Relaxed crystal structures

NaCd2InS4 (Cm), relaxed in r2SCAN+rVV10:
{"group": "Cm", "cell": {"a": 15.195, "b": 4.123, "c": 7.37, "beta": 117.56}, "sites": [["Na", "2a", 0, 0, 0], ["Cd", "2a", 0.2416, 0, 0.5593], ["Cd", "2a", 0.7532, 0, 0.0878], ["In", "2a", 0.4946, 0, 0.5206], ["S", "2a", 0.1947, 0, 0.1868], ["S", "2a", 0.4271, 0, 0.7572], ["S", "2a", 0.6817, 0, 0.6886], ["S", "2a", 0.9461, 0, 0.2981]]}

Li2BaCdS3 (P63mc), relaxed in r2SCAN+rVV10:
{"group": "P6_3mc", "cell": {"a": 4.261, "c": 20.787}, "sites": [["Ba", "2a", 0, 0, 0], ["S", "2b", "2/3", "1/3", 0.1], ["Li", "2b", "1/3", "2/3", 0.134], ["S", "2b", "1/3", "2/3", 0.2533], ["Cd", "2b", "2/3", "1/3", 0.2283], ["Li", "2b", "1/3", "2/3", 0.3694], ["S", "2b", "2/3", "1/3", 0.4123]]}

Li2Ba3Cd2S6 (R-3m), relaxed in r2SCAN+rVV10:
{"group": "R-3m", "cell": {"a": 4.386, "c": 60.939}, "sites": [["Ba", "3b", 0, 0, 0.5], ["Ba", "6c", 0, 0, 0.1045], ["Cd", "6c", 0, 0, 0.359], ["Li", "6c", 0, 0, 0.2723], ["S", "6c", 0, 0, 0.3111], ["S", "6c", 0, 0, 0.4067], ["S", "6c", 0, 0, 0.1978]]}

Li2Ba3Cd2S6 (P-3m1), relaxed in r2SCAN+rVV10:
{"group": "P-3m1", "cell": {"a": 4.346, "c": 20.694}, "sites": [["Ba", "1b", 0, 0, 0.5], ["Ba", "2d", "1/3", "2/3", 0.3153], ["Cd", "2d", "1/3", "2/3", 0.068], ["Li", "2d", "2/3", "1/3", 0.1889], ["S", "2d", "2/3", "1/3", 0.0699], ["S", "2c", 0, 0, 0.2219], ["S", "2d", "2/3", "1/3", 0.4076]]}

Li2Ba6Cd2S9 (P3m1), relaxed in r2SCAN+rVV10:
{"group": "P3m1", "cell": {"a": 4.389, "c": 32.099}, "sites": [["S", "1c", "2/3", "1/3", 0], ["Cd", "1b", "1/3", "2/3", 0.013], ["Li", "1c", "2/3", "1/3", 0.0751], ["S", "1b", "1/3", "2/3", 0.0979], ["Ba", "1a", 0, 0, 0.1591], ["S", "1c", "2/3", "1/3", 0.2155], ["Ba", "1b", "1/3", "2/3", 0.2772], ["S", "1a", 0, 0, 0.3336], ["Ba", "1c", "2/3", "1/3", 0.3953], ["S", "1b", "1/3", "2/3", 0.4518], ["Ba", "1a", 0, 0, 0.5135], ["S", "1c", "2/3", "1/3", 0.5699], ["Ba", "1b", "1/3", "2/3", 0.6317], ["S", "1a", 0, 0, 0.688], ["Ba", "1c", "2/3", "1/3", 0.7497], ["S", "1b", "1/3", "2/3", 0.8067], ["Li", "1a", 0, 0, 0.8317], ["S", "1a", 0, 0, 0.9073], ["Cd", "1c", "2/3", "1/3", 0.9108]]}

Li2Ba6Cd2S9 (P-3m1), relaxed in r2SCAN+rVV10:
{"group": "P-3m1", "cell": {"a": 4.389, "c": 32.066}, "sites": [["S", "2d", "2/3", "1/3", 0.0464], ["Cd", "2c", 0, 0, 0.0585], ["Li", "2d", "2/3", "1/3", 0.1204], ["S", "2c", 0, 0, 0.1458], ["Ba", "2d", "1/3", "2/3", 0.2045], ["S", "2d", "2/3", "1/3", 0.2636], ["Ba", "2c", 0, 0, 0.3227], ["S", "2d", "1/3", "2/3", 0.3818], ["Ba", "2d", "2/3", "1/3", 0.4409], ["S", "1b", 0, 0, 0.5]]}

Li2Ba6Cd2S9 (P3m1), relaxed in PBEsol:
{"group": "P3m1", "cell": {"a": 4.365, "c": 31.685}, "sites": [["S", "1c", "2/3", "1/3", 0], ["Cd", "1b", "1/3", "2/3", 0.0096], ["Li", "1c", "2/3", "1/3", 0.0752], ["S", "1b", "1/3", "2/3", 0.0972], ["Ba", "1a", 0, 0, 0.158], ["S", "1c", "2/3", "1/3", 0.2149], ["Ba", "1b", "1/3", "2/3", 0.2761], ["S", "1a", 0, 0, 0.333], ["Ba", "1c", "2/3", "1/3", 0.3943], ["S", "1b", "1/3", "2/3", 0.4512], ["Ba", "1a", 0, 0, 0.5125], ["S", "1c", "2/3", "1/3", 0.5709], ["Ba", "1a", 0, 0, 0.6337], ["S", "1b", "1/3", "2/3", 0.6908], ["Ba", "1c", "2/3", "1/3", 0.7519], ["S", "1a", 0, 0, 0.8091], ["Li", "1b", "1/3", "2/3", 0.8338], ["S", "1b", "1/3", "2/3", 0.911], ["Cd", "1c", "2/3", "1/3", 0.9136]]}

Li4Ba5Cd2S9 (R-3m), relaxed in r2SCAN+rVV10:
{"group": "R-3m", "cell": {"a": 4.338, "c": 95.208}, "sites": [["Ba", "3a", 0, 0, 0], ["S", "6c", 0, 0, 0.3534], ["Ba", "6c", 0, 0, 0.2931], ["S", "6c", 0, 0, 0.0603], ["Li", "6c", 0, 0, 0.4017], ["Cd", "6c", 0, 0, 0.0907], ["S", "6c", 0, 0, 0.4266], ["Li", "6c", 0, 0, 0.4525], ["S", "6c", 0, 0, 0.2071], ["Ba", "6c", 0, 0, 0.1466], ["S", "3b", 0, 0, 0.5]]}

Li4Ba5Cd2S9 (R3m), relaxed in PBEsol:
{"group": "R3m", "cell": {"a": 4.322, "c": 94.482}, "sites": [["S", "3a", 0, 0, 0.3333], ["Li", "3a", 0, 0, 0.6742], ["Cd", "3a", 0, 0, 0.3621], ["S", "3a", 0, 0, 0.6996], ["Li", "3a", 0, 0, 0.7249], ["S", "3a", 0, 0, 0.4001], ["Ba", "3a", 0, 0, 0.0859], ["S", "3a", 0, 0, 0.7735], ["Ba", "3a", 0, 0, 0.4592], ["S", "3a", 0, 0, 0.1466], ["Li", "3a", 0, 0, 0.8208], ["Cd", "3a", 0, 0, 0.1755], ["S", "3a", 0, 0, 0.8462], ["Li", "3a", 0, 0, 0.8716], ["S", "3a", 0, 0, 0.2134], ["Ba", "3a", 0, 0, 0.5659], ["S", "3a", 0, 0, 0.9202], ["Ba", "3a", 0, 0, 0.2725], ["S", "3a", 0, 0, 0.6268], ["Ba", "3a", 0, 0, 0.9792]]}

Li4Ba5Cd2S9 (R3m), relaxed in r2SCAN+rVV10:
{"group": "R3m", "cell": {"a": 4.365, "c": 94.298}, "sites": [["S", "3a", 0, 0, 0.3333], ["Li", "3a", 0, 0, 0.674], ["Cd", "3a", 0, 0, 0.3634], ["S", "3a", 0, 0, 0.6992], ["Li", "3a", 0, 0, 0.7243], ["S", "3a", 0, 0, 0.3988], ["Ba", "3a", 0, 0, 0.0853], ["S", "3a", 0, 0, 0.7727], ["Ba", "3a", 0, 0, 0.459], ["S", "3a", 0, 0, 0.1464], ["Li", "3a", 0, 0, 0.8205], ["Cd", "3a", 0, 0, 0.1765], ["S", "3a", 0, 0, 0.8456], ["Li", "3a", 0, 0, 0.8708], ["S", "3a", 0, 0, 0.212], ["Ba", "3a", 0, 0, 0.5651], ["S", "3a", 0, 0, 0.9192], ["Ba", "3a", 0, 0, 0.2721], ["S", "3a", 0, 0, 0.6263], ["Ba", "3a", 0, 0, 0.9792]]}
